Relaxed surfaces of Nb6C8Hf4Sn4In (P2/m)

Miller indices refer to the conventional cell with roughly a = 5.6 Å, b = 3.2 Å, c = 20.4 Å, beta = 90.1°. A slab's termination, or an adsorbate's site, needn't be the most stable one. Unless it was free, the lattice is the bulk crystal's, which may come from another functional.

A (001) slab (16 C, 8 Hf, 2 In, 12 Nb and 8 Sn atoms), relaxed in r2SCAN:
46
Lattice="3.2116 0 0 0 11.1607 0 0 0 35.1845" pbc="T T F"
In 0 0.24 7.415
Sn 1.606 4.663 9.892
Sn 0 7.416 9.878
Sn 0 1.892 10.029
Sn 1.606 10.215 10.02
Nb 1.606 0.944 12.423
Nb 0 3.73 12.406
Nb 1.606 6.503 12.387
Nb 0 9.296 12.392
C 1.606 2.796 13.577
C 0 5.584 13.565
C 1.606 8.368 13.563
C 0 11.157 13.574
Hf 0 7.443 14.949
Hf 0 1.863 14.964
Hf 1.606 4.653 14.956
Hf 1.606 10.23 14.956
C 1.606 0.928 16.323
C 0 3.723 16.321
C 1.606 6.513 16.318
C 0 9.299 16.32
Nb 0 0 17.595
Nb 1.606 2.79 17.592
Nb 0 5.58 17.589
Nb 1.606 8.371 17.592
C 0 1.858 18.863
C 1.606 4.652 18.862
C 0 7.442 18.864
C 1.606 10.228 18.866
Hf 1.606 0.927 20.229
Hf 0 3.718 20.22
Hf 1.606 6.511 20.229
Hf 0 9.298 20.236
C 1.606 2.784 21.607
C 0 5.584 21.611
C 1.606 8.374 21.622
C 0 11.157 21.62
Nb 0 1.85 22.778
Nb 1.606 4.636 22.762
Nb 0 7.445 22.792
Nb 1.606 10.238 22.798
Sn 0 3.689 25.155
Sn 1.606 6.526 25.164
Sn 1.606 0.917 25.292
Sn 0 9.325 25.307
In 0 5.341 27.77

A (001) slab (8 C, 4 Hf, 1 In, 6 Nb and 4 Sn atoms), relaxed in r2SCAN with the first 14 atoms held:
23
Lattice="3.2116 0 0 0 5.5804 0 0 0 32.6759" pbc="T T F"
Hf 0 1.858 12.44
Hf 1.606 4.653 12.442
C 1.606 0.929 13.812
C 0 3.721 13.816
Nb 0 0 15.084
Nb 1.606 2.79 15.084
C 0 1.859 16.351
C 1.606 4.651 16.355
Hf 1.606 0.927 17.725
Hf 0 3.723 17.728
C 0 0 19.105
C 1.606 2.79 19.092
Nb 0 1.863 20.262
Nb 1.606 4.645 20.302
Sn 0 1.866 7.387
Sn 1.606 4.655 7.383
Nb 1.606 0.931 9.894
Nb 0 3.722 9.896
C 0 0.001 11.05
C 1.606 2.791 11.047
Sn 1.606 0.931 22.684
Sn 0 3.707 22.668
In 0 5.221 25.339
